Relaxed surfaces of Y2Zn (Pnma)

Miller indices refer to the conventional cell with roughly a = 6.8 Å, b = 5.0 Å, c = 9.2 Å. A slab's termination, or an adsorbate's site, needn't be the most stable one. Unless it was free, the lattice is the bulk crystal's, which may come from another functional.

A (010) slab (24 Y and 12 Zn atoms), relaxed in r2SCAN:
36
Lattice="6.8497 0 0 0 9.0365 0 0 0 27.8473" pbc="T T F"
Y 3.267 1.779 7.567
Y 6.692 2.739 7.567
Y 2.328 5.203 7.652
Y 5.753 8.352 7.652
Zn 5.343 5.347 7.865
Zn 1.919 8.207 7.865
Zn 5.007 0.878 10.104
Zn 1.583 3.64 10.104
Y 0.135 6.277 10.135
Y 3.56 7.278 10.135
Y 1.134 0.749 10.18
Y 4.558 3.769 10.18
Y 3.314 1.708 12.699
Y 6.739 2.81 12.699
Y 2.285 5.201 12.663
Zn 5.251 5.433 12.668
Zn 1.826 8.121 12.668
Y 5.709 8.354 12.663
Y 0.111 6.226 15.149
Y 3.536 7.328 15.149
Y 1.14 0.683 15.184
Zn 5.023 0.915 15.179
Zn 1.599 3.603 15.179
Y 4.565 3.836 15.184
Y 3.29 1.759 17.712
Y 6.714 2.759 17.712
Y 2.291 5.267 17.667
Zn 5.267 5.396 17.743
Zn 1.842 8.158 17.743
Y 5.716 8.288 17.667
Zn 4.931 0.829 19.983
Zn 1.506 3.689 19.983
Y 1.096 0.684 20.195
Y 4.521 3.834 20.195
Y 0.158 6.297 20.28
Y 3.583 7.258 20.28

A (210) slab (32 Y and 16 Zn atoms), relaxed in r2SCAN:
48
Lattice="9.0365 0 0 0 12.1522 0 0 0 25.0325" pbc="T T F"
Y 6.149 0.766 7.691
Zn 5.65 3.813 7.743
Y 7.406 6.842 7.691
Zn 7.904 9.889 7.743
Y 8.543 3.335 8.203
Y 5.012 9.412 8.203
Y 0.811 0.058 8.453
Y 3.707 6.134 8.453
Y 2.998 2.851 8.843
Y 1.521 8.927 8.843
Zn 0.851 5.873 9.038
Zn 3.667 11.949 9.038
Y 6.279 4.788 10.37
Y 7.276 10.864 10.37
Zn 8.144 1.673 10.567
Zn 5.411 7.749 10.567
Y 5.244 1.45 10.976
Y 8.311 7.526 10.976
Y 0.768 4.149 11.45
Y 3.75 10.225 11.45
Zn 3.695 4.016 11.632
Zn 0.823 10.093 11.632
Y 1.73 0.889 11.685
Y 2.788 6.965 11.685
Y 7.306 2.972 13.347
Y 6.248 9.048 13.347
Zn 8.214 5.921 13.401
Zn 5.341 11.997 13.401
Y 5.286 5.788 13.582
Y 8.269 11.864 13.582
Y 3.793 2.411 14.057
Y 0.726 8.487 14.057
Zn 0.892 2.188 14.466
Zn 3.626 8.264 14.466
Y 1.76 5.149 14.663
Y 2.758 11.225 14.663
Zn 5.369 4.064 15.994
Zn 8.185 10.141 15.994
Y 6.039 1.01 16.19
Y 7.516 7.086 16.19
Y 8.225 3.803 16.58
Y 5.329 9.879 16.58
Y 0.494 0.525 16.829
Y 4.024 6.602 16.829
Zn 3.386 0.047 17.29
Y 2.888 3.095 17.341
Zn 1.132 6.124 17.29
Y 1.631 9.171 17.341

A (101) slab (16 Y and 8 Zn atoms), relaxed in r2SCAN with the first 12 atoms held:
24
Lattice="5.0189 0 0 0 11.3391 0 0 0 24.7593" pbc="T T F"
Y 1.255 2.777 10.117
Zn 3.764 9.021 10.568
Y 1.255 7.315 10.975
Y 3.764 4.898 11.268
Y 1.255 10.691 11.431
Zn 3.764 1.924 11.651
Zn 1.255 5.278 13.109
Y 3.764 7.85 13.328
Y 1.255 2.304 13.491
Y 3.764 11.226 13.784
Zn 1.255 9.519 14.191
Y 3.764 4.424 14.642
Zn 1.255 1.231 7.791
Y 3.764 3.41 7.804
Y 1.255 9.505 8.068
Y 3.764 6.963 8.472
Zn 1.255 5.363 8.689
Y 3.764 0.307 9.241
Y 1.255 6.895 15.518
Zn 3.764 1.838 16.071
Y 1.255 0.238 16.288
Y 3.764 9.035 16.691
Y 1.255 3.791 16.955
Zn 3.764 5.97 16.968

A (100) slab (16 Y and 8 Zn atoms), relaxed in r2SCAN with the first 9 atoms held:
24
Lattice="5.0189 0 0 0 9.0365 0 0 0 27.9772" pbc="T T F"
Zn 1.255 8.141 11.544
Zn 3.764 3.622 11.781
Y 3.764 0.71 12.251
Y 3.764 6.223 13.273
Y 1.255 2.813 13.478
Y 1.255 8.326 14.5
Zn 1.255 5.414 14.969
Zn 3.764 0.896 15.206
Y 3.764 3.808 15.676
Y 1.255 8.404 7.804
Zn 1.255 5.569 8.478
Zn 3.764 0.871 8.685
Y 3.764 3.909 8.818
Y 3.764 7.271 9.836
Y 1.255 1.822 10.034
Y 1.255 5.225 11.195
Y 3.764 7.351 16.759
Y 1.255 1.684 16.936
Y 1.255 5.254 17.863
Zn 3.764 3.605 18.655
Zn 1.255 8.086 18.681
Y 3.764 0.717 19.01
Y 3.764 6.152 20.083
Y 1.255 3.04 20.297

A (013) slab (32 Y and 16 Zn atoms), relaxed in r2SCAN:
48
Lattice="6.8497 0 0 0 17.5603 0 0 0 23.9984" pbc="T T F"
Y 0.111 1.79 7.711
Y 3.314 10.57 7.711
Y 1.267 7.725 7.957
Y 2.158 16.505 7.957
Zn 1.786 4.668 8.091
Zn 1.638 13.448 8.091
Y 5.634 5.024 8.16
Y 4.64 13.804 8.16
Zn 5.113 8.08 8.404
Zn 5.162 16.861 8.404
Y 3.508 2.191 8.545
Y 6.766 10.972 8.545
Y 3.274 6.266 10.178
Y 0.15 15.046 10.178
Zn 1.862 0.548 10.455
Zn 1.562 9.329 10.455
Y 1.127 3.554 10.726
Y 2.298 12.335 10.726
Y 5.727 0.783 10.833
Zn 4.972 3.694 10.781
Y 4.547 9.563 10.833
Zn 5.302 12.474 10.781
Y 6.698 6.841 11.067
Y 3.576 15.621 11.067
Y 3.274 1.94 12.931
Y 0.151 10.72 12.931
Zn 1.548 5.087 13.217
Y 2.302 7.997 13.166
Zn 1.877 13.867 13.217
Y 1.123 16.777 13.166
Y 4.552 5.226 13.272
Y 5.722 14.006 13.272
Zn 5.287 8.232 13.543
Zn 4.987 17.012 13.543
Y 6.699 2.514 13.82
Y 3.575 11.294 13.82
Y 0.084 6.589 15.454
Y 3.341 15.369 15.454
Zn 1.688 0.7 15.595
Zn 1.737 9.48 15.595
Y 2.209 3.756 15.838
Y 1.216 12.536 15.838
Zn 5.211 4.112 15.907
Zn 5.063 12.892 15.907
Y 4.692 1.055 16.041
Y 5.582 9.835 16.041
Y 3.536 6.991 16.287
Y 6.739 15.771 16.287

A (112) slab (32 Y and 16 Zn atoms), relaxed in r2SCAN:
48
Lattice="8.4916 0 0 -2.5588 12.1333 0 0 0 26.2692" pbc="T T F"
Y -0.159 2.126 7.771
Zn -1.522 8.825 8.089
Y 2.567 4.415 8.232
Y 0.937 10.981 8.247
Zn 3.832 12.018 8.163
Y 5.998 5.752 8.394
Y 0.895 7.337 8.846
Y 3.924 8.841 8.804
Y 5.177 2.359 9.148
Zn 2.27 1.481 9.261
Zn -0.144 4.517 9.544
Y -2.213 11.261 9.546
Zn 3.721 6.153 10.398
Zn 0.983 9.421 10.914
Y 6.657 8.191 10.997
Y 3.074 11.635 10.983
Y 8.021 2.094 11.307
Y 2.826 3.39 11.467
Y 6.021 4.864 11.854
Y 0.836 6.054 11.923
Y -0.156 12.073 11.968
Y 3.398 8.372 12.402
Zn 5.486 10.631 12.392
Zn 5.188 1.952 12.569
Zn 0.744 3.451 13.7
Zn 6.379 6.906 13.877
Y -0.024 9.164 13.868
Y 3.53 5.463 14.301
Y 2.538 11.483 14.346
Y -0.088 0.539 14.416
Y 3.107 2.014 14.802
Y 6.403 3.31 14.962
Y 0.3 5.901 15.287
Y 5.208 9.346 15.273
Zn 2.391 8.115 15.355
Zn -0.347 11.383 15.871
Zn 6.077 0.886 16.725
Y 5.587 6.276 16.723
Zn 3.663 3.922 17.008
Y 0.756 3.044 17.122
Y 2.479 10.2 17.423
Y -0.55 8.696 17.466
Y 5.868 11.785 17.875
Y 3.365 0.988 18.037
Y 2.437 6.555 18.022
Zn -0.457 5.519 18.106
Zn 4.896 8.712 18.18
Y 6.092 3.278 18.498

A (102) slab (24 Y and 12 Zn atoms), relaxed in r2SCAN with the first 14 atoms held:
36
Lattice="5.0189 0 0 0 16.4113 0 0 0 26.3471" pbc="T T F"
Y 1.255 11.241 11.154
Y 1.255 1.634 11.422
Y 3.764 4.017 11.802
Y 1.255 6.676 11.854
Y 3.764 9.059 12.234
Y 3.764 15.864 12.502
Y 3.764 12.528 13.195
Zn 1.255 14.39 13.453
Zn 3.764 6.382 13.584
Zn 1.255 10.029 13.843
Zn 3.764 2.022 13.974
Y 1.255 3.883 14.232
Y 1.255 0.548 14.926
Y 1.255 7.352 15.193
Y 1.255 12.307 7.772
Y 1.255 0.875 8.191
Y 3.764 14.699 8.222
Y 3.764 3.304 8.486
Y 3.764 10.16 8.879
Y 3.764 6.687 9.438
Zn 1.255 8.698 9.63
Zn 3.764 0.709 9.825
Zn 1.255 4.322 9.854
Zn 3.764 12.713 10.226
Y 1.255 14.551 10.494
Y 3.764 9.759 15.559
Y 1.255 12.335 15.657
Y 3.764 14.731 16.067
Y 3.764 4.996 16.206
Y 3.764 1.678 17.138
Zn 1.255 3.389 17.072
Zn 3.764 11.823 17.391
Zn 1.255 15.78 17.414
Zn 3.764 7.63 17.629
Y 1.255 9.731 17.986
Y 1.255 6.038 18.385

A (201) slab (32 Y and 16 Zn atoms), relaxed in r2SCAN with the first 18 atoms held:
48
Lattice="5.0189 0 0 0 19.3274 0 0 0 28.0103" pbc="T T F"
Zn 1.255 9.391 11.759
Y 3.764 11.143 11.851
Y 1.255 13.544 12.252
Y 1.255 6.501 12.352
Y 1.255 2.844 12.645
Zn 1.255 16.505 12.725
Zn 3.764 5.25 13.582
Y 3.764 18.911 13.662
Y 3.764 15.254 13.955
Y 3.764 8.211 14.055
Y 1.255 10.612 14.457
Zn 3.764 12.364 14.548
Zn 1.255 0.941 14.962
Y 3.764 2.693 15.053
Y 1.255 5.094 15.455
Y 1.255 17.379 15.555
Y 1.255 13.722 15.848
Zn 1.255 8.055 15.928
Y 3.764 5.489 7.808
Y 1.255 8.295 8.23
Zn 3.764 10.028 8.56
Y 3.764 0.254 8.745
Zn 1.255 18.032 8.802
Y 1.255 2.747 9.032
Y 1.255 15.164 9.234
Y 1.255 11.477 9.437
Zn 1.255 5.662 9.489
Zn 3.764 13.677 10.239
Y 3.764 7.971 10.492
Y 3.764 4.312 10.837
Y 3.764 16.736 10.824
Y 1.255 19.139 11.316
Zn 3.764 1.485 11.362
Y 3.764 10.378 16.92
Zn 3.764 16.077 16.877
Y 3.764 6.699 17.122
Y 3.764 19.098 17.233
Y 1.255 2.179 17.6
Zn 3.764 3.838 17.801
Zn 1.255 11.731 17.968
Y 3.764 13.412 18.316
Y 1.255 15.926 18.564
Y 1.255 8.737 18.788
Y 1.255 5.205 19.233
Zn 1.255 18.97 19.215
Zn 3.764 7.185 19.81
Y 3.764 1.897 19.998
Y 3.764 17.557 20.099

A (110) slab (24 Y and 12 Zn atoms), relaxed in r2SCAN:
36
Lattice="8.4916 0 0 0 9.0365 0 0 0 27.3053" pbc="T T F"
Zn 7.762 5.55 8.018
Y 0.231 8.365 8.216
Y 0.499 2.88 8.664
Y 5.161 7.488 8.659
Y 5.793 3.673 9.152
Zn 6.508 0.894 9.607
Y 2.611 5.248 9.901
Zn 2.464 8.108 9.886
Y 3.409 1.691 10.375
Y 7.786 6.229 10.728
Y 0.297 0.717 11.437
Zn 0.551 3.653 11.588
Zn 4.969 5.443 11.644
Y 5.35 8.382 11.982
Y 6.183 2.831 12.557
Y 2.116 7.242 12.689
Y 2.943 3.786 13.232
Zn 3.284 0.907 13.505
Zn 7.766 8.13 13.801
Y 8.108 5.25 14.073
Y 0.443 1.795 14.616
Y 4.867 6.205 14.748
Y 5.701 0.654 15.323
Zn 6.081 3.593 15.661
Zn 2.008 5.384 15.717
Y 2.261 8.319 15.868
Y 3.264 2.808 16.577
Y 7.642 7.346 16.93
Zn 0.094 0.928 17.419
Y 8.439 3.788 17.405
Zn 4.542 8.142 17.699
Y 5.257 5.363 18.153
Y 5.889 1.548 18.646
Y 2.06 6.157 18.641
Y 2.328 0.672 19.09
Zn 3.289 3.487 19.287

A (012) slab (32 Y and 16 Zn atoms), relaxed in r2SCAN:
48
Lattice="6.8497 0 0 0 13.5062 0 0 0 28.3846" pbc="T T F"
Zn 1.901 0.026 7.859
Y 5.713 0.403 7.931
Y 0.11 10.688 7.978
Y 2.119 7.952 8.716
Y 3.548 11.214 8.743
Zn 5.152 8.415 9.126
Y 4.693 5.426 9.326
Zn 1.663 5.068 9.447
Y 3.236 2.143 9.561
Y 6.743 2.774 10.342
Y 1.163 13.017 10.567
Zn 4.982 13.157 10.659
Zn 1.862 9.984 10.906
Y 5.785 10.303 11.243
Y 0.159 6.959 11.29
Y 3.569 7.698 11.944
Y 2.36 4.402 12.186
Zn 5.282 4.575 12.248
Zn 1.615 1.475 12.677
Y 4.562 1.603 12.819
Y 3.303 11.829 12.946
Y 6.743 12.588 13.831
Y 1.172 9.296 13.905
Zn 5.002 9.439 14.057
Zn 1.848 6.383 14.327
Y 5.677 6.526 14.48
Y 0.107 3.234 14.554
Y 3.546 3.993 15.439
Y 2.287 0.713 15.566
Zn 5.234 0.841 15.708
Zn 1.568 11.247 16.136
Y 4.49 11.42 16.198
Y 3.28 8.124 16.441
Y 1.064 5.519 17.142
Y 6.69 8.863 17.095
Zn 4.987 5.838 17.478
Zn 1.868 2.665 17.726
Y 5.687 2.805 17.818
Y 0.106 13.048 18.042
Y 3.613 0.173 18.823
Zn 5.187 10.754 18.938
Y 2.157 10.396 19.059
Zn 1.698 7.407 19.259
Y 3.302 4.608 19.641
Y 4.731 7.87 19.669
Y 6.74 5.134 20.407
Y 1.137 1.913 20.453
Zn 4.949 2.29 20.525

A (111) slab (48 Y and 24 Zn atoms), relaxed in r2SCAN:
72
Lattice="8.4916 0 0 -2.5588 19.8038 0 0 0 26.4376" pbc="T T F"
Y 0.614 13.016 7.878
Y 5.568 11.625 8.036
Y 4.206 14.842 7.971
Y 2.2 2.332 8.309
Y 2.85 9.374 8.325
Y -2.314 19.074 8.403
Y 5.281 0.34 9.339
Zn 8.013 2.116 9.289
Zn 2.989 12.271 9.284
Zn 4.021 17.363 9.276
Zn 0.891 7.365 9.353
Y 1.132 16.345 9.411
Y -0.33 10.035 9.532
Zn -1.699 13.912 9.493
Y 6.478 6.47 9.596
Zn 3.787 4.149 9.967
Zn 5.249 9.207 9.964
Zn -0.006 19.031 9.975
Y 0.827 4.498 10.841
Y -2.05 16.553 10.772
Y 3.385 6.892 10.92
Y 3.794 14.419 11.205
Y 6.172 3.257 11.354
Y 5.839 11.779 11.431
Y 0.581 13.299 11.355
Y 2.834 1.765 11.464
Y 8.038 0.392 11.623
Y 2.538 10.429 11.618
Y 2.985 17.812 11.931
Y 0.097 7.932 12.142
Zn 6.359 5.858 12.623
Zn 0.952 15.76 12.787
Zn 5.211 0.778 12.892
Zn -0.278 10.733 12.917
Y -0.244 18.461 12.876
Y 5.32 8.637 13
Y 3.579 4.576 13.438
Zn 0.686 2.479 13.52
Zn 3.688 12.435 13.546
Y 6.585 14.556 13.562
Zn 5.388 17.256 13.65
Zn 2.541 7.354 13.814
Y 0.311 5.28 14.296
Y 3.356 15.204 14.506
Y 6.362 2.783 14.82
Y 0.861 12.82 14.814
Y 3.061 1.434 15.006
Y 6.065 11.447 14.974
Y 2.727 9.955 15.083
Y 5.76 19.717 15.082
Y 2.546 18.597 15.233
Y 5.515 6.321 15.518
Y -0.42 8.715 15.597
Y -0.102 16.463 15.665
Zn 3.65 4.006 16.474
Zn 5.112 9.064 16.47
Zn 6.346 13.985 16.462
Y 2.421 6.742 16.842
Y 0.738 3.177 16.905
Zn -0.453 19.104 16.944
Y 5.208 16.671 17.027
Zn -0.484 5.847 17.085
Zn 0.886 11.097 17.148
Y 3.619 12.873 17.099
Zn 5.91 0.941 17.154
Zn 2.319 15.653 17.162
Y 0.163 13.942 18.035
Y 6.05 3.838 18.112
Y 6.699 10.881 18.128
Y 3.331 1.587 18.401
Y 2.134 18.174 18.467
Y 8.285 0.196 18.559

A (100) slab (32 Y and 16 Zn atoms), relaxed in r2SCAN:
48
Lattice="5.0189 0 0 0 18.0729 0 0 0 29.2038" pbc="T T F"
Y 3.764 7.567 7.769
Y 1.255 10.601 8.039
Y 1.255 5.136 8.998
Y 1.255 14.2 8.954
Zn 1.255 8.027 9.412
Zn 3.764 12.515 9.411
Zn 1.255 17.026 9.642
Zn 3.764 3.612 9.759
Y 3.764 0.562 9.954
Y 3.764 9.692 10.283
Y 3.764 15.237 11.002
Y 3.764 6.175 11.098
Y 1.255 2.667 11.216
Y 1.255 11.819 11.296
Y 1.255 8.215 12.38
Y 1.255 17.353 12.365
Zn 1.255 5.309 12.723
Zn 1.255 14.427 12.689
Zn 3.764 0.913 12.901
Zn 3.764 9.94 13.151
Y 3.764 3.774 13.535
Y 3.764 12.871 13.566
Y 3.764 7.321 14.532
Y 3.764 16.4 14.495
Y 1.255 1.715 14.672
Y 1.255 10.71 14.709
Y 1.255 14.239 15.638
Y 1.255 5.262 15.669
Zn 1.255 17.169 16.052
Zn 1.255 8.124 16.303
Zn 3.764 3.727 16.481
Zn 3.764 12.683 16.515
Y 3.764 0.821 16.824
Y 3.764 9.756 16.839
Y 3.764 15.29 17.908
Y 3.764 6.369 17.988
Y 1.255 2.862 18.106
Y 1.255 11.872 18.201
Y 1.255 17.417 18.92
Y 1.255 8.475 19.25
Zn 1.255 5.425 19.445
Zn 3.764 10.083 19.562
Zn 3.764 1.009 19.792
Zn 1.255 14.594 19.793
Y 3.764 3.901 20.206
Y 3.764 12.909 20.25
Y 3.764 16.508 21.165
Y 1.255 1.469 21.435
